Relaxed structures from a DFT study of these cases:
- a 2-atom Cu cluster on bare β-Mo2N(001)
- a single Cu adatom on bare β-Mo2N(001)
- a 3-atom Cu cluster on bare β-Mo2N(001)
- a 4-atom Cu cluster on bare β-Mo2N(001)
- a 5-atom Cu cluster on bare β-Mo2N(001)
- a 6-atom Cu cluster on bare β-Mo2N(001)

They can include metastable forms and reference structures, such as a clean host or a free molecule. Learned potentials proposed many of the starting structures, and made any amorphous part.

A slab (Cu6Mo64N32), relaxed in RPBE with the first 48 atoms held:
102
Lattice="12.0144 0 0 0 12.0144 0 0 0 24.9" pbc="T T F"
Mo 3.004 0 2
Mo 9.011 0 2
Mo 0 3.004 2
Mo 6.007 3.004 2
Mo 3.004 6.007 2
Mo 9.011 6.007 2
Mo 0 9.011 2
Mo 6.007 9.011 2
N 4.505 1.502 2.11
N 10.513 1.502 2.11
N 1.502 4.505 2.11
N 7.509 4.505 2.11
N 4.505 7.509 2.11
N 10.513 7.509 2.11
N 1.502 10.513 2.11
N 7.509 10.513 2.11
Mo 0 0 2.221
Mo 6.007 0 2.221
Mo 3.004 3.004 2.221
Mo 9.011 3.004 2.221
Mo 0 6.007 2.221
Mo 6.007 6.007 2.221
Mo 3.004 9.011 2.221
Mo 9.011 9.011 2.221
Mo 1.502 1.502 3.975
Mo 7.509 1.502 3.975
Mo 4.505 4.505 3.975
Mo 10.513 4.505 3.975
Mo 1.502 7.509 3.975
Mo 7.509 7.509 3.975
Mo 4.505 10.513 3.975
Mo 10.513 10.513 3.975
N 3.004 0 4.085
N 9.011 0 4.085
N 0 3.004 4.085
N 6.007 3.004 4.085
N 3.004 6.007 4.085
N 9.011 6.007 4.085
N 0 9.011 4.085
N 6.007 9.011 4.085
Mo 4.505 1.502 4.196
Mo 10.513 1.502 4.196
Mo 1.502 4.505 4.196
Mo 7.509 4.505 4.196
Mo 4.505 7.509 4.196
Mo 10.513 7.509 4.196
Mo 1.502 10.513 4.196
Mo 7.509 10.513 4.196
N 1.504 1.508 6.119
N 7.512 1.502 6.133
N 4.508 4.504 6.109
N 10.512 4.502 6.132
Mo 6.01 6.005 6.101
N 1.499 7.512 6.127
N 7.511 7.507 6.109
N 4.502 10.516 6.127
N 10.507 10.51 6.119
Mo 0 0 6.229
Mo 6.009 0.003 6.24
Mo 12.012 6.006 6.24
Mo 2.985 9.029 6.234
Mo 9.022 0.005 6.342
Mo 3.015 3.026 6.25
Mo 5.997 2.983 6.337
Mo 9.015 3 6.26
Mo 12.01 2.992 6.342
Mo 2.984 5.994 6.322
Mo 9.031 6.017 6.337
Mo 0.011 9.032 6.336
Mo 6.02 9.03 6.322
Mo 8.989 8.999 6.25
Mo 2.983 12.003 6.336
Mo 1.484 1.483 8.122
Mo 4.526 1.517 8.101
Mo 10.526 1.488 8.062
Mo 1.52 4.538 8.105
N 6.019 5.995 8.141
Mo 1.534 7.477 8.149
Mo 4.498 7.516 8.117
Mo 10.497 7.488 8.101
Mo 1.494 10.52 8.062
Mo 4.537 10.481 8.149
Mo 7.476 10.494 8.105
Mo 10.53 10.531 8.122
Mo 7.478 1.518 8.16
Mo 4.438 4.448 8.169
Mo 7.522 4.492 8.186
Mo 10.496 4.536 8.16
Mo 7.566 7.576 8.169
N 9.082 2.932 8.421
N 2.943 2.953 8.432
N 0.005 6.013 8.414
N 2.949 9.065 8.415
N 9.061 9.072 8.432
N 6.001 12.009 8.415
N 0.003 12.012 8.488
Cu 5.928 3.043 9.821
Cu 8.971 6.086 9.821
Cu 3.195 6.041 9.869
Cu 5.973 8.82 9.868
Cu 5.752 6.263 10.208
Cu 7.42 4.594 10.896

A slab (Cu6Mo64N32, net moment 1.8 μB), relaxed in r2SCAN+rVV10 with the first 48 atoms held:
102
Lattice="12.0144 0 0 0 12.0144 0 0 0 24.9" pbc="T T F"
Mo 3.004 0 2
Mo 9.011 0 2
Mo 0 3.004 2
Mo 6.007 3.004 2
Mo 3.004 6.007 2
Mo 9.011 6.007 2
Mo 0 9.011 2
Mo 6.007 9.011 2
N 4.505 1.502 2.11
N 10.513 1.502 2.11
N 1.502 4.505 2.11
N 7.509 4.505 2.11
N 4.505 7.509 2.11
N 10.513 7.509 2.11
N 1.502 10.513 2.11
N 7.509 10.513 2.11
Mo 0 0 2.221
Mo 6.007 0 2.221
Mo 3.004 3.004 2.221
Mo 9.011 3.004 2.221
Mo 0 6.007 2.221
Mo 6.007 6.007 2.221
Mo 3.004 9.011 2.221
Mo 9.011 9.011 2.221
Mo 1.502 1.502 3.975
Mo 7.509 1.502 3.975
Mo 4.505 4.505 3.975
Mo 10.513 4.505 3.975
Mo 1.502 7.509 3.975
Mo 7.509 7.509 3.975
Mo 4.505 10.513 3.975
Mo 10.513 10.513 3.975
N 3.004 0 4.085
N 9.011 0 4.085
N 0 3.004 4.085
N 6.007 3.004 4.085
N 3.004 6.007 4.085
N 9.011 6.007 4.085
N 0 9.011 4.085
N 6.007 9.011 4.085
Mo 4.505 1.502 4.196
Mo 10.513 1.502 4.196
Mo 1.502 4.505 4.196
Mo 7.509 4.505 4.196
Mo 4.505 7.509 4.196
Mo 10.513 7.509 4.196
Mo 1.502 10.513 4.196
Mo 7.509 10.513 4.196
Mo 8.996 3.016 5.905
N 1.501 1.489 6.088
N 7.512 1.502 6.063
N 4.497 4.505 6.083
N 10.509 4.499 6.065
N 1.5 7.499 6.071
N 7.505 7.513 6.082
N 4.512 10.512 6.069
N 10.522 10.509 6.087
Mo 6.019 0.013 6.179
Mo 2.993 2.994 6.179
Mo 5.983 6.03 6.164
Mo 12.001 5.995 6.18
Mo 3.016 8.999 6.16
Mo 9.02 9.018 6.175
Mo 0.033 11.981 6.16
Mo 0.05 3.043 6.279
Mo 5.965 2.972 6.268
Mo 3.015 6.016 6.297
Mo 9.046 6.052 6.268
Mo 0.012 9.008 6.295
Mo 6 9 6.296
Mo 3.007 12.003 6.298
Mo 8.973 11.965 6.278
Mo 10.476 1.54 7.942
N 9.012 3.002 7.914
Mo 4.527 1.54 8.032
Mo 1.473 4.456 8.039
Mo 7.523 4.487 7.979
Mo 4.503 7.509 7.967
Mo 10.473 7.486 8.032
Mo 1.55 10.465 7.97
Mo 4.495 10.499 8.05
Mo 7.559 10.541 8.04
Mo 7.419 1.429 8.095
Mo 1.487 1.541 8.103
Mo 4.569 4.466 8.08
Mo 10.592 4.604 8.095
Mo 1.516 7.524 8.051
Mo 7.551 7.451 8.079
Mo 10.479 10.529 8.103
N 3.019 3.015 8.326
N 0.067 6.071 8.348
N 5.964 6.053 8.315
N 9.003 8.995 8.322
N 0.118 11.897 8.285
N 5.947 11.952 8.344
N 3.032 8.986 8.384
Cu 9.061 0.218 9.657
Cu 6.337 3.047 9.707
Cu 11.786 2.953 9.662
Cu 8.966 5.684 9.706
Cu 9.054 2.978 9.918
Cu 11.431 0.585 10.043

A slab (Cu6Mo64N32), relaxed in RPBE with the first 48 atoms held:
102
Lattice="12.0144 0 0 0 12.0144 0 0 0 24.9" pbc="T T F"
Mo 3.004 0 2
Mo 9.011 0 2
Mo 0 3.004 2
Mo 6.007 3.004 2
Mo 3.004 6.007 2
Mo 9.011 6.007 2
Mo 0 9.011 2
Mo 6.007 9.011 2
N 4.505 1.502 2.11
N 10.513 1.502 2.11
N 1.502 4.505 2.11
N 7.509 4.505 2.11
N 4.505 7.509 2.11
N 10.513 7.509 2.11
N 1.502 10.513 2.11
N 7.509 10.513 2.11
Mo 0 0 2.221
Mo 6.007 0 2.221
Mo 3.004 3.004 2.221
Mo 9.011 3.004 2.221
Mo 0 6.007 2.221
Mo 6.007 6.007 2.221
Mo 3.004 9.011 2.221
Mo 9.011 9.011 2.221
Mo 1.502 1.502 3.975
Mo 7.509 1.502 3.975
Mo 4.505 4.505 3.975
Mo 10.513 4.505 3.975
Mo 1.502 7.509 3.975
Mo 7.509 7.509 3.975
Mo 4.505 10.513 3.975
Mo 10.513 10.513 3.975
N 3.004 0 4.085
N 9.011 0 4.085
N 0 3.004 4.085
N 6.007 3.004 4.085
N 3.004 6.007 4.085
N 9.011 6.007 4.085
N 0 9.011 4.085
N 6.007 9.011 4.085
Mo 4.505 1.502 4.196
Mo 10.513 1.502 4.196
Mo 1.502 4.505 4.196
Mo 7.509 4.505 4.196
Mo 4.505 7.509 4.196
Mo 10.513 7.509 4.196
Mo 1.502 10.513 4.196
Mo 7.509 10.513 4.196
N 1.501 1.496 6.141
N 7.515 1.511 6.122
N 4.505 4.505 6.12
N 10.511 4.506 6.122
N 1.5 7.506 6.12
N 7.513 7.509 6.142
N 4.507 10.516 6.126
N 10.52 10.516 6.127
Mo 2.995 2.987 6.248
Mo 9.006 3.04 6.235
Mo 11.997 5.996 6.233
Mo 3.003 9.006 6.241
Mo 6.017 0.015 6.251
Mo 0.026 3.026 6.346
Mo 3.024 6.024 6.34
Mo 6.016 6.011 6.251
Mo 0.002 9.014 6.349
Mo 6.007 9.026 6.346
Mo 9.016 9.006 6.253
Mo 0.031 12.01 6.256
Mo 8.998 11.999 6.336
Mo 5.996 2.997 6.352
Mo 9.017 6.022 6.356
Mo 3.016 12.011 6.351
Mo 10.498 1.471 8.019
Mo 4.505 1.496 8.063
Mo 7.48 1.471 8.138
Mo 1.486 4.472 8.109
Mo 4.518 4.512 8.128
Mo 7.496 4.517 8.109
Mo 1.532 7.546 8.126
Mo 4.503 7.511 8.051
Mo 10.492 7.495 8.109
Mo 1.511 10.496 8.068
Mo 4.504 10.508 8.133
Mo 7.496 10.506 8.054
Mo 10.501 10.513 8.142
Mo 1.494 1.539 8.196
Mo 10.548 4.548 8.22
Mo 7.52 7.499 8.172
N 3.064 3 8.43
N 8.96 2.988 8.408
N 0.058 6.064 8.376
N 8.993 9.048 8.445
N 5.967 6.028 8.453
N 3.027 9.016 8.485
N 0.039 11.938 8.512
N 5.992 11.995 8.482
Cu 9.012 6.005 9.829
Cu 0.148 3.085 9.912
Cu 11.562 0.742 10.318
Cu 9.675 2.573 10.277
Cu 10.692 4.7 11.026
Cu 11.255 2.432 12.086
